Relaxed structures: YScSi

Films of YScSi with (100) faces were cut to different thicknesses. Each has the bulk's composition, and bare surfaces. Indices refer to the conventional cell of the ordered crystal (I4/mmm). The in-plane lattice was held at the bulk's, and all atoms relaxed.

YScSi (I4/mmm), relaxed in r2SCAN:
{"group": "I4/mmm", "cell": {"a": 4.224, "c": 15.403}, "sites": [["Sc", "4c", 0, 0.5, 0], ["Si", "4e", 0, 0, 0.3723], ["Y", "4e", 0, 0, 0.1768]]}

YScSi (I4/mmm), relaxed in r2SCAN+D3(BJ):
{"group": "I4/mmm", "cell": {"a": 4.198, "c": 15.336}, "sites": [["Sc", "4c", 0, 0.5, 0], ["Si", "4e", 0, 0, 0.3721], ["Y", "4e", 0, 0, 0.177]]}

The (100) surface of YScSi (I4/mmm), 4.2 Å film, relaxed in r2SCAN:
12
Lattice="15.402 0 0 0 4.2245 0 0 0 15.0834" pbc="T T F"
Sc 7.701 0 6.031
Y 4.755 2.112 6.366
Y 10.647 2.112 6.366
Sc 0 0 6.811
Si 1.905 2.112 7.177
Si 13.498 2.112 7.177
Si 5.796 0 7.907
Si 9.606 0 7.907
Sc 7.701 2.112 8.273
Y 2.946 0 8.717
Y 12.456 0 8.717
Sc 0 2.112 9.052

The (100) surface of YScSi (I4/mmm), 4.2 Å film, relaxed in PBEsol:
12
Lattice="15.2609 0 0 0 4.1666 0 0 0 15.0834" pbc="T T F"
Sc 7.63 0 6.036
Y 4.695 2.083 6.382
Y 10.566 2.083 6.382
Sc 0 0 6.802
Si 1.872 2.083 7.174
Si 13.389 2.083 7.174
Si 5.759 0 7.909
Si 9.502 0 7.909
Sc 7.63 2.083 8.281
Y 2.936 0 8.701
Y 12.325 0 8.701
Sc 0 2.083 9.048

The (100) surface of YScSi (I4/mmm), 4.2 Å film, relaxed in r2SCAN+D3(BJ):
12
Lattice="15.3372 0 0 0 4.1981 0 0 0 15.0834" pbc="T T F"
Sc 7.669 0 6.016
Y 4.729 2.099 6.354
Y 10.608 2.099 6.354
Sc 0 0 6.805
Si 1.894 2.099 7.178
Si 13.443 2.099 7.178
Si 5.775 0 7.906
Si 9.562 0 7.906
Sc 7.669 2.099 8.279
Y 2.939 0 8.729
Y 12.398 0 8.729
Sc 0 2.099 9.067

The (100) surface of YScSi (I4/mmm), 6.3 Å film, relaxed in r2SCAN:
18
Lattice="15.402 0 0 0 4.2245 0 0 0 17.1667" pbc="T T F"
Sc 0 0 6.116
Sc 7.701 0 6.507
Si 1.893 2.112 6.566
Y 4.84 2.112 6.63
Y 10.562 2.112 6.63
Si 13.509 2.112 6.566
Y 2.579 0 8.583
Si 5.704 0 8.583
Si 9.698 0 8.583
Y 12.824 0 8.583
Sc 0 2.112 8.583
Sc 7.701 2.112 8.583
Y 4.84 2.112 10.537
Y 10.562 2.112 10.537
Si 1.893 2.112 10.601
Si 13.509 2.112 10.601
Sc 7.701 0 10.66
Sc 0 0 11.051

The (100) surface of YScSi (I4/mmm), 6.3 Å film, relaxed in PBEsol:
18
Lattice="15.2609 0 0 0 4.1666 0 0 0 17.1667" pbc="T T F"
Sc 0 0 6.113
Sc 7.63 0 6.535
Si 1.863 2.083 6.589
Si 13.398 2.083 6.589
Y 4.802 2.083 6.672
Y 10.459 2.083 6.672
Y 2.588 0 8.583
Si 5.666 0 8.583
Si 9.595 0 8.583
Y 12.673 0 8.583
Sc 0 2.083 8.583
Sc 7.63 2.083 8.583
Y 4.802 2.083 10.495
Y 10.459 2.083 10.495
Sc 7.63 0 10.632
Si 1.863 2.083 10.577
Si 13.398 2.083 10.577
Sc 0 0 11.054

The (100) surface of YScSi (I4/mmm), 6.3 Å film, relaxed in r2SCAN+D3(BJ):
18
Lattice="15.3372 0 0 0 4.1981 0 0 0 17.1667" pbc="T T F"
Sc 0 0 6.109
Sc 7.669 0 6.503
Si 1.888 2.099 6.566
Y 4.823 2.099 6.62
Y 10.514 2.099 6.62
Si 13.449 2.099 6.566
Y 2.574 0 8.583
Si 5.677 0 8.583
Si 9.66 0 8.583
Y 12.763 0 8.583
Sc 0 2.099 8.583
Sc 7.669 2.099 8.583
Y 4.823 2.099 10.547
Y 10.514 2.099 10.547
Si 1.888 2.099 10.601
Si 13.449 2.099 10.601
Sc 7.669 0 10.664
Sc 0 0 11.058

The (100) surface of YScSi (I4/mmm), 8.3 Å film, relaxed in r2SCAN:
24
Lattice="15.402 0 0 0 4.2245 0 0 0 19.2501" pbc="T T F"
Sc 7.701 0 6.144
Sc 0 0 6.47
Y 4.774 2.112 6.462
Y 10.628 2.112 6.462
Si 1.887 2.112 6.853
Si 13.515 2.112 6.853
Si 5.736 0 8.248
Si 9.666 0 8.248
Sc 7.701 2.112 8.224
Y 2.659 0 8.751
Y 12.743 0 8.751
Sc 0 2.112 8.802
Sc 7.701 0 10.448
Y 5.042 2.112 10.499
Y 10.36 2.112 10.499
Sc 0 0 11.026
Si 1.965 2.112 11.002
Si 13.437 2.112 11.002
Si 5.814 0 12.397
Si 9.588 0 12.397
Y 2.927 0 12.788
Y 12.475 0 12.788
Sc 7.701 2.112 12.78
Sc 0 2.112 13.106

The (100) surface of YScSi (I4/mmm), 8.3 Å film, relaxed in PBEsol:
24
Lattice="15.2609 0 0 0 4.1666 0 0 0 19.2501" pbc="T T F"
Sc 7.63 0 6.194
Sc 0 0 6.522
Y 4.721 2.083 6.513
Y 10.54 2.083 6.513
Si 1.869 2.083 6.905
Si 13.392 2.083 6.905
Sc 7.63 2.083 8.237
Si 5.683 0 8.256
Si 9.578 0 8.256
Y 2.648 0 8.793
Y 12.613 0 8.793
Sc 0 2.083 8.84
Sc 7.63 0 10.41
Y 4.983 2.083 10.457
Y 10.278 2.083 10.457
Sc 0 0 11.013
Si 1.948 2.083 10.994
Si 13.313 2.083 10.994
Si 5.762 0 12.345
Si 9.499 0 12.345
Y 2.909 0 12.737
Y 12.352 0 12.737
Sc 7.63 2.083 12.728
Sc 0 2.083 13.056

The (100) surface of YScSi (I4/mmm), 8.3 Å film, relaxed in r2SCAN+D3(BJ):
24
Lattice="15.3372 0 0 0 4.1981 0 0 0 19.2501" pbc="T T F"
Sc 7.669 0 6.146
Sc 0 0 6.465
Y 4.757 2.099 6.454
Y 10.581 2.099 6.454
Si 1.881 2.099 6.854
Si 13.456 2.099 6.854
Sc 7.669 2.099 8.232
Si 5.709 0 8.256
Si 9.628 0 8.256
Y 2.651 0 8.753
Y 12.686 0 8.753
Sc 0 2.099 8.802
Sc 7.669 0 10.449
Y 5.017 2.099 10.497
Y 10.32 2.099 10.497
Sc 0 0 11.018
Si 1.96 2.099 10.994
Si 13.378 2.099 10.994
Si 5.787 0 12.396
Si 9.55 0 12.396
Y 2.912 0 12.796
Y 12.425 0 12.796
Sc 7.669 2.099 12.785
Sc 0 2.099 13.104
